Relaxed structures from a DFT study of Be on Ga's site at the inversion domain boundary of the type IDB* on (10-10) in GaN (P63mc)

They can include metastable forms and reference structures, such as a clean host or a free molecule. Learned potentials proposed many of the starting structures, and made any amorphous part.

A guest at one site (BeGa143N144, charge -1), relaxed in r2SCAN:
288
Lattice="9.551 0 0 0 10.3685 0 0 0 33.1744" pbc="T T T"
N 0 3.182 0.884
N 3.184 3.182 0.884
N 6.367 3.18 0.894
Ga 0 5.135 0.896
Ga 3.183 5.135 0.896
Ga 6.367 5.134 0.9
N 0 8.367 0.881
N 3.184 8.367 0.881
N 6.367 8.366 0.883
Ga 0 10.321 0.892
Ga 3.184 10.321 0.892
Ga 6.367 10.322 0.893
N 1.592 0.589 1.797
N 4.776 0.59 1.799
N 7.959 0.59 1.799
Ga 1.592 2.543 1.819
Ga 4.77 2.544 1.827
Ga 7.965 2.544 1.827
N 1.592 5.775 1.803
N 4.774 5.773 1.807
N 7.961 5.773 1.807
Ga 1.592 7.727 1.811
Ga 4.775 7.726 1.811
Ga 7.96 7.726 1.811
N 1.592 3.186 3.639
N 1.592 8.365 3.639
N 4.773 8.366 3.639
N 7.961 8.366 3.639
N 4.764 3.18 3.659
N 7.971 3.18 3.659
Ga 1.592 5.135 3.658
Ga 4.769 5.132 3.663
Ga 7.966 5.132 3.663
Ga 1.592 10.324 3.651
Ga 4.772 10.325 3.652
Ga 7.963 10.325 3.652
N -0.001 0.593 4.546
N 3.184 0.593 4.546
N 6.367 0.59 4.554
Ga 0.026 2.547 4.613
Ga 3.157 2.547 4.613
Ga 6.367 2.543 4.568
N 0.003 5.769 4.575
N 3.181 5.769 4.575
N 6.367 5.775 4.56
Ga 0.002 7.72 4.566
Ga 3.182 7.72 4.566
Ga 6.367 7.723 4.554
N 6.367 3.19 6.402
Ga 0.03 5.076 6.433
Ga 3.154 5.076 6.433
Ga 6.367 5.132 6.415
N 0.002 8.403 6.388
N 3.181 8.403 6.388
N 6.367 8.377 6.388
Ga 6.367 10.328 6.409
Ga 0.025 10.362 6.414
Ga 3.159 10.362 6.414
N 0.103 3.145 6.452
N 3.081 3.145 6.452
N 1.592 0.688 7.238
N 4.777 0.585 7.278
N 7.958 0.585 7.278
Be 1.592 2.516 7.266
Ga 4.728 2.573 7.264
Ga 8.007 2.573 7.264
N 1.592 5.801 7.282
N 4.764 5.763 7.279
N 7.971 5.763 7.279
Ga 4.766 7.749 7.264
Ga 7.969 7.749 7.264
Ga 1.592 7.762 7.267
N 1.592 2.686 9.1
Ga 1.592 0.738 9.153
Ga 4.774 0.669 9.216
Ga 7.961 0.669 9.216
N 4.777 2.646 9.217
N 7.958 2.645 9.217
Ga 1.592 5.842 9.214
Ga 4.772 5.843 9.22
Ga 7.963 5.843 9.22
N 1.592 7.828 9.217
N 4.773 7.827 9.214
N 7.962 7.827 9.214
Ga 0.033 3.266 10.037
Ga 3.15 3.266 10.037
N 0.014 0.048 10.091
N 3.17 0.048 10.091
N 6.367 0.033 10.109
Ga 6.367 3.272 10.079
N 0.001 5.219 10.111
N 3.183 5.219 10.111
N 6.367 5.22 10.112
Ga 0.007 8.474 10.079
Ga 3.177 8.474 10.079
Ga 6.367 8.458 10.082
Ga 0.006 0.694 11.923
Ga 3.178 0.694 11.923
Ga 6.367 0.69 11.938
N 0.006 2.643 11.923
N 3.178 2.643 11.923
N 6.367 2.639 11.941
Ga 0.001 5.873 11.936
Ga 3.183 5.873 11.936
Ga 6.367 5.872 11.941
N 0 7.826 11.938
N 3.183 7.826 11.938
N 6.367 7.823 11.942
Ga 1.592 3.276 12.837
Ga 4.768 3.275 12.834
Ga 7.967 3.275 12.834
Ga 1.592 8.462 12.846
Ga 4.774 8.462 12.845
Ga 7.961 8.462 12.845
N 1.592 0.047 12.857
N 4.771 0.048 12.855
N 7.964 0.048 12.855
N 1.592 5.233 12.861
N 4.774 5.231 12.861
N 7.961 5.231 12.861
Ga 1.592 0.687 14.686
Ga 4.774 0.687 14.685
Ga 7.961 0.687 14.685
N 1.592 2.64 14.693
N 4.774 2.64 14.692
N 7.961 2.64 14.692
Ga 1.592 5.87 14.69
Ga 4.775 5.869 14.69
Ga 7.96 5.869 14.69
N 1.592 7.824 14.698
N 4.775 7.824 14.697
N 7.96 7.824 14.697
N 0.001 0.047 15.617
N 3.183 0.047 15.617
N 6.367 0.048 15.614
Ga 0.001 3.277 15.605
Ga 3.183 3.277 15.605
Ga 6.367 3.276 15.601
N 0 5.231 15.619
N 3.184 5.231 15.619
N 6.367 5.231 15.618
Ga 0 8.462 15.608
Ga 3.184 8.462 15.608
Ga 6.367 8.462 15.607
Ga 0 0.684 17.449
Ga 3.184 0.684 17.449
Ga 6.367 0.684 17.447
Ga 6.367 5.867 17.45
N 0 2.638 17.454
N 3.184 2.638 17.454
N 6.367 2.638 17.452
Ga 0 5.868 17.451
Ga 3.184 5.868 17.451
N 0 7.822 17.456
N 3.184 7.822 17.456
N 6.367 7.822 17.455
N 1.592 0.045 18.377
N 4.776 0.045 18.376
N 7.959 0.045 18.376
Ga 1.592 3.275 18.368
Ga 4.776 3.275 18.367
Ga 7.959 3.275 18.367
N 1.592 5.229 18.378
N 4.776 5.229 18.377
N 7.959 5.229 18.377
Ga 1.592 8.46 18.369
Ga 4.776 8.46 18.369
Ga 7.959 8.46 18.369
Ga 1.592 0.679 20.214
Ga 4.776 0.679 20.213
Ga 7.959 0.679 20.213
N 1.592 2.635 20.214
N 4.776 2.635 20.213
N 7.959 2.635 20.213
Ga 1.592 5.863 20.215
Ga 4.776 5.863 20.214
Ga 7.959 5.863 20.214
N 1.592 7.819 20.215
N 4.776 7.819 20.214
N 7.959 7.819 20.214
N 0 0.042 21.136
N 3.184 0.042 21.136
N 6.367 0.042 21.136
Ga 0 3.276 21.125
Ga 3.184 3.276 21.125
Ga 6.367 3.276 21.125
N 0 5.226 21.137
N 3.184 5.226 21.137
N 6.367 5.226 21.137
Ga 0 8.46 21.125
Ga 3.184 8.46 21.125
Ga 6.367 8.46 21.125
Ga 0 0.676 22.984
Ga 3.184 0.676 22.984
Ga 6.367 0.676 22.984
N 0 2.622 22.969
N 3.184 2.622 22.969
N 6.367 2.622 22.969
Ga 0 5.86 22.985
Ga 3.184 5.86 22.985
Ga 6.367 5.86 22.985
N 0 7.806 22.969
N 3.184 7.806 22.969
N 6.367 7.806 22.969
N 1.592 0.047 23.869
N 4.776 0.047 23.869
N 7.959 0.047 23.869
Ga 1.592 3.25 23.859
Ga 4.776 3.25 23.859
Ga 7.959 3.25 23.859
N 1.592 5.232 23.87
N 4.776 5.232 23.869
N 7.959 5.232 23.869
Ga 1.592 8.434 23.859
Ga 4.776 8.434 23.859
Ga 7.959 8.434 23.859
N 1.592 3.179 25.806
N 4.776 3.179 25.806
N 7.959 3.179 25.806
Ga 1.592 5.16 25.819
Ga 4.776 5.16 25.818
Ga 7.959 5.16 25.818
N 1.592 8.363 25.805
N 4.776 8.363 25.805
N 7.959 8.363 25.805
Ga 1.592 10.345 25.818
Ga 4.776 10.345 25.818
Ga 7.959 10.345 25.818
N 0 0.605 26.705
N 3.184 0.605 26.705
N 6.367 0.605 26.705
Ga 0 2.55 26.693
Ga 3.184 2.55 26.693
Ga 6.367 2.55 26.693
N 0 5.789 26.706
N 3.184 5.789 26.706
N 6.367 5.789 26.706
Ga 0 7.735 26.692
Ga 3.184 7.735 26.692
Ga 6.367 7.735 26.692
N 0 3.184 28.539
N 3.184 3.184 28.539
N 6.367 3.185 28.539
N 0 8.369 28.537
N 3.184 8.369 28.537
N 6.367 8.369 28.537
Ga 0 5.135 28.553
Ga 3.184 5.135 28.553
Ga 6.367 5.135 28.553
Ga 0 10.32 28.551
Ga 3.184 10.32 28.551
Ga 6.367 10.32 28.551
N 1.592 0.593 29.459
N 4.776 0.593 29.459
N 7.959 0.593 29.459
Ga 1.592 2.548 29.464
Ga 4.776 2.548 29.465
Ga 7.959 2.548 29.465
N 1.592 5.777 29.46
N 4.776 5.777 29.461
N 7.959 5.777 29.461
Ga 1.592 7.732 29.462
Ga 4.776 7.732 29.463
Ga 7.959 7.732 29.463
N 1.592 3.183 31.299
N 4.777 3.183 31.3
N 7.958 3.183 31.3
Ga 1.592 5.136 31.309
Ga 4.776 5.136 31.31
Ga 7.959 5.136 31.31
N 1.592 8.367 31.297
N 4.776 8.367 31.297
N 7.959 8.367 31.297
Ga 1.592 10.321 31.307
Ga 4.776 10.321 31.307
Ga 7.959 10.321 31.307
N 0 0.591 32.216
N 3.184 0.591 32.216
N 6.367 0.591 32.218
Ga 0 2.545 32.229
Ga 3.184 2.545 32.229
Ga 6.367 2.545 32.235
N 0 5.775 32.22
N 3.184 5.775 32.22
N 6.367 5.774 32.223
Ga 0 7.729 32.226
Ga 3.184 7.729 32.226
Ga 6.367 7.728 32.227

A guest at one site (BeGa143N144, charge -1), relaxed in r2SCAN:
288
Lattice="9.551 0 0 0 10.3685 0 0 0 33.1744" pbc="T T T"
N 0 3.195 0.881
N 3.182 3.194 0.883
N 6.37 3.194 0.883
Ga 0 5.148 0.893
Ga 3.182 5.148 0.894
Ga 6.37 5.148 0.894
N 0 8.379 0.882
N 3.182 8.378 0.883
N 6.369 8.378 0.883
Ga 0 10.334 0.904
Ga 3.177 10.333 0.906
Ga 6.374 10.333 0.906
N 1.587 0.601 1.819
N 4.776 0.602 1.802
N 7.964 0.601 1.819
Ga 1.589 2.553 1.816
Ga 4.776 2.554 1.808
Ga 7.963 2.553 1.816
N 1.591 5.788 1.8
N 4.776 5.788 1.798
N 7.96 5.788 1.801
Ga 1.589 7.744 1.818
Ga 4.776 7.742 1.81
Ga 7.962 7.744 1.818
N 1.583 3.197 3.642
N 4.776 3.2 3.635
N 7.968 3.197 3.642
Ga 4.776 5.153 3.648
N 1.593 8.385 3.64
N 4.776 8.38 3.639
N 7.958 8.385 3.64
Ga 1.581 5.154 3.654
Ga 7.97 5.154 3.654
Ga 1.56 10.343 3.698
Ga 4.776 10.336 3.657
Ga 7.992 10.343 3.698
N 3.185 0.608 4.554
N 6.366 0.608 4.554
Ga 0 2.504 4.575
Ga 3.181 2.553 4.55
Ga 6.371 2.553 4.55
N 0 5.816 4.558
N 3.183 5.788 4.553
N 6.368 5.788 4.553
Ga 3.18 7.742 4.557
Ga 6.372 7.742 4.557
Ga 0 7.785 4.595
N 0 0.57 4.661
N 0 3.229 6.381
N 3.174 3.202 6.389
N 6.377 3.202 6.389
Ga 3.172 5.15 6.406
Ga 6.379 5.15 6.406
Ga 0 5.16 6.4
N 3.185 8.394 6.39
N 6.366 8.394 6.39
N 0 8.514 6.388
Be 0 10.325 6.405
Ga 3.137 10.342 6.409
Ga 6.414 10.342 6.409
N 1.493 0.548 7.225
N 8.058 0.548 7.225
Ga 1.566 2.513 7.237
Ga 7.985 2.513 7.237
N 4.776 0.587 7.267
Ga 4.776 2.566 7.258
N 1.587 5.812 7.268
N 4.776 5.774 7.275
N 7.964 5.812 7.268
Ga 1.556 7.819 7.257
Ga 4.776 7.763 7.265
Ga 7.995 7.819 7.257
Ga 1.572 0.624 9.158
Ga 7.98 0.624 9.158
Ga 4.776 0.652 9.205
N 1.59 2.618 9.198
N 4.776 2.637 9.212
N 7.961 2.618 9.198
Ga 4.776 5.835 9.214
Ga 1.59 5.851 9.202
Ga 7.961 5.851 9.202
N 1.59 7.827 9.219
N 4.776 7.815 9.219
N 7.961 7.827 9.219
N 0 0.021 10.113
N 3.176 0.025 10.092
N 6.375 0.025 10.092
Ga 0 3.254 10.066
Ga 3.173 3.256 10.07
Ga 6.378 3.256 10.07
N 0 5.206 10.1
N 3.179 5.206 10.102
N 6.372 5.206 10.102
Ga 0 8.453 10.093
Ga 3.183 8.452 10.084
Ga 6.368 8.452 10.084
Ga 0 0.679 11.93
Ga 3.178 0.676 11.924
Ga 6.373 0.676 11.924
N 0 2.629 11.936
N 3.182 2.627 11.935
N 6.369 2.627 11.935
Ga 0 5.856 11.933
Ga 3.182 5.859 11.934
Ga 6.369 5.859 11.934
N 0 7.806 11.948
N 3.183 7.81 11.943
N 6.368 7.81 11.943
Ga 1.591 3.262 12.844
Ga 4.776 3.262 12.84
Ga 7.96 3.262 12.844
Ga 1.592 8.448 12.85
Ga 4.776 8.449 12.847
Ga 7.959 8.448 12.85
N 1.592 0.034 12.859
N 4.776 0.036 12.85
N 7.959 0.034 12.859
N 1.592 5.217 12.86
N 4.776 5.218 12.857
N 7.959 5.218 12.86
Ga 1.592 0.675 14.688
Ga 4.775 0.675 14.683
Ga 7.959 0.675 14.688
N 1.592 2.628 14.697
N 4.775 2.628 14.694
N 7.959 2.628 14.697
Ga 1.592 5.859 14.69
Ga 4.775 5.859 14.688
Ga 7.959 5.859 14.69
N 1.592 7.812 14.701
N 4.775 7.813 14.698
N 7.959 7.812 14.701
N 0 0.037 15.618
N 3.185 0.037 15.617
N 6.366 0.037 15.617
Ga 0 3.266 15.608
Ga 3.184 3.266 15.607
Ga 6.367 3.266 15.607
N 0 5.22 15.619
N 3.184 5.22 15.618
N 6.367 5.221 15.618
Ga 0 8.451 15.611
Ga 3.184 8.451 15.61
Ga 6.367 8.451 15.61
Ga 3.184 0.675 17.45
Ga 6.367 0.675 17.45
Ga 0 0.675 17.451
N 0 2.629 17.456
N 3.184 2.629 17.455
N 6.367 2.629 17.455
Ga 0 5.859 17.451
Ga 3.184 5.859 17.451
Ga 6.367 5.859 17.451
N 0 7.813 17.458
N 3.184 7.813 17.457
N 6.367 7.813 17.457
N 1.592 0.038 18.377
N 4.775 0.038 18.377
N 7.959 0.038 18.377
Ga 1.592 3.268 18.37
Ga 4.775 3.268 18.37
Ga 7.959 3.268 18.37
N 1.592 5.222 18.377
N 4.775 5.222 18.377
N 7.959 5.222 18.377
Ga 1.592 8.452 18.371
Ga 4.775 8.452 18.371
Ga 7.959 8.452 18.371
Ga 1.592 0.674 20.215
Ga 4.776 0.674 20.215
Ga 7.959 0.674 20.215
N 1.592 2.629 20.215
N 4.776 2.629 20.215
N 7.959 2.629 20.215
Ga 1.592 5.858 20.215
Ga 4.776 5.858 20.215
Ga 7.959 5.858 20.215
N 1.592 7.813 20.216
N 4.776 7.813 20.216
N 7.959 7.813 20.216
N 0 0.038 21.137
N 3.184 0.038 21.137
N 6.367 0.038 21.137
Ga 0 3.271 21.126
Ga 3.184 3.271 21.126
Ga 6.367 3.271 21.126
N 0 5.222 21.137
N 3.184 5.222 21.137
N 6.367 5.222 21.137
Ga 0 8.456 21.127
Ga 3.184 8.456 21.127
Ga 6.367 8.456 21.127
Ga 0 0.673 22.986
Ga 3.184 0.673 22.986
Ga 6.367 0.673 22.986
N 0 2.619 22.97
N 3.184 2.619 22.97
N 6.367 2.619 22.97
Ga 0 5.858 22.985
Ga 3.184 5.858 22.985
Ga 6.367 5.858 22.985
N 0 7.804 22.971
N 3.184 7.803 22.971
N 6.367 7.803 22.971
N 1.592 0.046 23.87
N 4.776 0.046 23.87
N 7.959 0.046 23.87
Ga 1.592 3.248 23.861
Ga 4.776 3.248 23.861
Ga 7.959 3.248 23.861
N 1.592 5.23 23.869
N 4.776 5.23 23.869
N 7.959 5.23 23.869
Ga 1.592 8.432 23.861
Ga 4.776 8.432 23.861
Ga 7.959 8.432 23.861
N 1.592 3.18 25.806
N 4.776 3.18 25.806
N 7.959 3.18 25.806
Ga 1.592 5.162 25.819
Ga 4.776 5.162 25.819
Ga 7.959 5.162 25.819
N 1.592 8.364 25.807
N 4.776 8.364 25.807
N 7.959 8.364 25.807
Ga 1.592 10.346 25.82
Ga 4.776 10.346 25.82
Ga 7.959 10.346 25.82
N 0 0.607 26.706
N 3.184 0.607 26.706
N 6.367 0.607 26.706
Ga 0 2.553 26.694
Ga 3.184 2.552 26.694
Ga 6.367 2.552 26.694
N 0 5.791 26.704
N 3.184 5.791 26.705
N 6.367 5.791 26.705
Ga 0 7.737 26.694
Ga 3.184 7.737 26.695
Ga 6.367 7.737 26.695
N 0 3.189 28.538
N 3.184 3.189 28.538
N 6.367 3.189 28.538
N 0 8.374 28.538
N 3.184 8.374 28.539
N 6.367 8.374 28.538
Ga 0 5.14 28.552
Ga 3.184 5.14 28.553
Ga 6.367 5.14 28.553
Ga 0 10.324 28.554
Ga 3.184 10.324 28.555
Ga 6.367 10.324 28.555
N 1.592 0.599 29.462
N 4.776 0.598 29.464
N 7.959 0.599 29.462
Ga 1.592 2.554 29.464
Ga 4.776 2.554 29.465
Ga 7.959 2.554 29.464
N 1.592 5.783 29.459
N 4.776 5.783 29.46
N 7.959 5.783 29.459
Ga 1.592 7.738 29.464
Ga 4.776 7.739 29.465
Ga 7.959 7.738 29.464
N 1.592 3.191 31.297
N 4.776 3.191 31.299
N 7.959 3.191 31.297
Ga 1.592 5.145 31.308
Ga 4.776 5.145 31.309
Ga 7.959 5.145 31.308
N 1.592 8.376 31.297
N 4.776 8.376 31.299
N 7.96 8.376 31.297
Ga 1.592 10.33 31.312
Ga 4.776 10.33 31.316
Ga 7.96 10.33 31.312
N 0 0.6 32.223
N 3.182 0.599 32.224
N 6.369 0.599 32.224
Ga 0 2.553 32.228
Ga 3.183 2.553 32.228
Ga 6.369 2.553 32.228
N 0 5.785 32.216
N 3.183 5.785 32.217
N 6.368 5.785 32.217
Ga 0 7.74 32.229
Ga 3.183 7.74 32.229
Ga 6.368 7.74 32.229

A guest at one site (BeGa143N144, charge -1), relaxed in r2SCAN:
288
Lattice="9.551 0 0 0 10.3685 0 0 0 33.1744" pbc="T T T"
N 0 3.197 0.88
N 3.172 3.19 0.899
N 6.378 3.19 0.899
Ga 0 5.146 0.895
Ga 3.177 5.142 0.9
Ga 6.373 5.142 0.9
N 0 8.377 0.88
N 3.181 8.377 0.882
N 6.369 8.377 0.882
Ga 0 10.334 0.893
Ga 3.178 10.334 0.897
Ga 6.372 10.334 0.897
N 1.59 0.605 1.795
N 4.775 0.601 1.796
N 7.961 0.605 1.795
Ga 4.775 2.557 1.815
N 1.589 5.784 1.81
N 4.775 5.786 1.799
N 7.961 5.784 1.81
Ga 1.589 7.739 1.815
Ga 4.775 7.738 1.803
Ga 7.961 7.739 1.815
Ga 1.566 2.561 1.858
Ga 7.984 2.561 1.858
N 4.775 3.19 3.647
Ga 4.775 5.141 3.646
N 1.587 8.405 3.637
N 4.775 8.378 3.635
N 7.963 8.405 3.637
Ga 4.775 10.338 3.644
Ga 1.557 0.013 3.659
Ga 7.993 0.013 3.659
N 1.498 3.155 3.692
N 8.052 3.155 3.692
Ga 1.566 5.094 3.656
Ga 7.984 5.094 3.656
N 3.185 0.604 4.55
N 6.365 0.604 4.55
N 0 0.721 4.548
Be 0 2.547 4.54
Ga 3.137 2.559 4.536
Ga 6.413 2.559 4.536
N 3.174 5.781 4.546
N 6.376 5.781 4.546
Ga -0.001 7.742 4.54
Ga 3.173 7.734 4.535
Ga 6.377 7.734 4.535
N -0.001 5.808 4.551
Ga 0 0.006 6.345
N -0.001 3.165 6.27
N 3.184 3.203 6.386
N 6.366 3.203 6.386
Ga -0.001 5.094 6.363
Ga 3.179 5.143 6.391
Ga 6.371 5.143 6.391
N 0 8.412 6.376
N 3.182 8.384 6.381
N 6.368 8.384 6.382
Ga 3.181 10.332 6.387
Ga 6.369 10.332 6.387
Ga 1.558 2.57 7.208
Ga 7.992 2.57 7.208
N 1.592 0.587 7.271
N 4.775 0.584 7.276
N 7.958 0.587 7.271
Ga 4.775 2.568 7.251
N 1.581 5.772 7.268
N 4.775 5.775 7.275
N 7.969 5.772 7.268
Ga 1.58 7.757 7.251
Ga 4.775 7.754 7.257
Ga 7.97 7.757 7.251
Ga 1.59 0.666 9.2
Ga 4.775 0.657 9.211
Ga 7.96 0.666 9.2
N 1.586 2.644 9.191
N 4.775 2.637 9.211
N 7.964 2.644 9.191
Ga 1.588 5.838 9.203
Ga 4.775 5.84 9.212
Ga 7.962 5.838 9.203
N 1.59 7.82 9.21
N 4.775 7.823 9.214
N 7.96 7.82 9.21
N -0.001 0.031 10.105
N 3.18 0.03 10.106
N 6.37 0.03 10.106
Ga -0.001 3.266 10.073
Ga 3.177 3.265 10.07
Ga 6.373 3.265 10.07
N -0.001 5.212 10.109
N 3.181 5.212 10.106
N 6.369 5.212 10.106
Ga -0.001 8.455 10.08
Ga 3.18 8.453 10.081
Ga 6.37 8.453 10.081
Ga -0.001 0.681 11.936
Ga 3.182 0.682 11.937
Ga 6.368 0.682 11.937
N -0.001 2.632 11.937
N 3.181 2.632 11.935
N 6.369 2.632 11.935
Ga -0.001 5.866 11.938
Ga 3.182 5.864 11.937
Ga 6.368 5.864 11.937
N -0.001 7.816 11.94
N 3.183 7.815 11.94
N 6.367 7.815 11.94
Ga 1.591 3.268 12.847
Ga 4.775 3.267 12.843
Ga 7.959 3.268 12.847
Ga 1.591 8.452 12.85
Ga 4.775 8.452 12.848
Ga 7.959 8.452 12.85
N 1.591 0.039 12.861
N 4.775 0.039 12.859
N 7.959 0.039 12.861
N 1.591 5.223 12.861
N 4.775 5.223 12.859
N 7.959 5.223 12.861
Ga 1.591 0.678 14.693
Ga 4.775 0.678 14.692
Ga 7.959 0.678 14.693
N 1.591 2.632 14.698
N 4.775 2.632 14.695
N 7.959 2.632 14.698
Ga 1.591 5.862 14.693
Ga 4.775 5.862 14.692
Ga 7.959 5.862 14.693
N 1.591 7.816 14.7
N 4.775 7.816 14.698
N 7.959 7.816 14.7
N -0.001 0.04 15.62
N 3.183 0.04 15.619
N 6.367 0.04 15.619
Ga -0.001 3.27 15.612
Ga 3.184 3.27 15.611
Ga 6.366 3.27 15.611
N -0.001 5.224 15.62
N 3.183 5.224 15.62
N 6.367 5.224 15.62
Ga -0.001 8.454 15.613
Ga 3.183 8.454 15.612
Ga 6.367 8.454 15.612
Ga -0.001 0.677 17.455
Ga 3.183 0.677 17.454
Ga 6.367 0.677 17.454
N -0.001 2.632 17.457
N 3.183 2.632 17.457
N 6.367 2.632 17.457
Ga -0.001 5.861 17.455
Ga 3.183 5.861 17.454
Ga 6.367 5.861 17.455
N -0.001 7.816 17.458
N 3.183 7.816 17.458
N 6.367 7.816 17.458
N 1.591 0.039 18.379
N 4.775 0.039 18.379
N 7.959 0.039 18.379
Ga 1.591 3.27 18.374
Ga 4.775 3.27 18.373
Ga 7.959 3.27 18.374
N 1.591 5.224 18.379
N 4.775 5.223 18.379
N 7.959 5.224 18.379
Ga 1.591 8.454 18.374
Ga 4.775 8.454 18.374
Ga 7.959 8.454 18.374
Ga 1.591 0.674 20.219
Ga 4.775 0.674 20.219
Ga 7.959 0.674 20.219
N 1.591 2.63 20.216
N 4.775 2.63 20.216
N 7.959 2.63 20.216
Ga 1.591 5.859 20.219
Ga 4.775 5.859 20.219
Ga 7.959 5.859 20.219
N 1.591 7.814 20.217
N 4.775 7.814 20.217
N 7.959 7.814 20.217
N 0 0.038 21.138
N 3.183 0.038 21.138
N 6.367 0.038 21.138
Ga 0 3.271 21.13
Ga 3.183 3.271 21.13
Ga 6.367 3.271 21.13
N 0 5.222 21.138
N 3.183 5.222 21.138
N 6.367 5.222 21.138
Ga 0 8.456 21.13
Ga 3.183 8.456 21.13
Ga 6.367 8.456 21.13
Ga 0 0.673 22.989
Ga 3.183 0.673 22.989
Ga 6.367 0.673 22.989
N 0 2.619 22.972
N 3.183 2.618 22.971
N 6.367 2.618 22.971
Ga 0 5.857 22.989
Ga 3.183 5.857 22.989
Ga 6.367 5.857 22.989
N 0 7.803 22.971
N 3.183 7.803 22.971
N 6.367 7.803 22.971
N 1.591 0.044 23.87
N 4.775 0.044 23.87
N 7.959 0.044 23.87
Ga 1.592 3.247 23.865
Ga 4.775 3.247 23.864
Ga 7.959 3.247 23.865
N 1.591 5.229 23.871
N 4.775 5.229 23.87
N 7.959 5.229 23.871
Ga 1.591 8.431 23.864
Ga 4.775 8.431 23.864
Ga 7.959 8.431 23.864
N 1.592 3.178 25.808
N 4.775 3.178 25.808
N 7.958 3.178 25.808
Ga 1.592 5.16 25.823
Ga 4.775 5.16 25.823
Ga 7.959 5.16 25.823
N 1.592 8.362 25.807
N 4.775 8.362 25.807
N 7.959 8.362 25.807
Ga 1.592 10.345 25.822
Ga 4.775 10.344 25.822
Ga 7.959 10.345 25.822
N 0 0.606 26.705
N 3.183 0.605 26.706
N 6.367 0.605 26.706
Ga 0 2.551 26.698
Ga 3.184 2.551 26.699
Ga 6.366 2.551 26.699
N 0 5.79 26.706
N 3.183 5.79 26.707
N 6.367 5.79 26.707
Ga 0 7.735 26.697
Ga 3.183 7.735 26.697
Ga 6.367 7.735 26.697
N 0 3.188 28.54
N 3.184 3.188 28.541
N 6.366 3.188 28.541
N 0 8.372 28.538
N 3.184 8.372 28.539
N 6.366 8.372 28.539
Ga 0 5.138 28.556
Ga 3.184 5.138 28.557
Ga 6.366 5.138 28.557
Ga 0 10.323 28.555
Ga 3.184 10.323 28.556
Ga 6.366 10.323 28.556
N 1.592 0.597 29.459
N 4.775 0.598 29.461
N 7.959 0.597 29.459
Ga 1.592 2.553 29.469
Ga 4.775 2.553 29.474
Ga 7.958 2.553 29.469
N 1.592 5.782 29.46
N 4.775 5.781 29.463
N 7.959 5.782 29.46
Ga 1.591 7.737 29.466
Ga 4.775 7.736 29.468
Ga 7.959 7.737 29.466
N 1.591 3.19 31.3
N 4.775 3.188 31.309
N 7.959 3.19 31.3
Ga 1.591 5.143 31.312
Ga 4.775 5.142 31.316
Ga 7.959 5.143 31.312
N 1.592 8.375 31.297
N 4.775 8.374 31.299
N 7.958 8.375 31.297
Ga 1.592 10.329 31.31
Ga 4.775 10.329 31.313
Ga 7.958 10.329 31.31
N 0 0.599 32.215
N 3.183 0.599 32.218
N 6.367 0.599 32.218
Ga 0 2.553 32.236
Ga 3.178 2.554 32.243
Ga 6.372 2.554 32.243
N 0 5.785 32.217
N 3.182 5.782 32.221
N 6.368 5.782 32.221
Ga 0 7.738 32.228
Ga 3.182 7.736 32.229
Ga 6.368 7.736 32.229
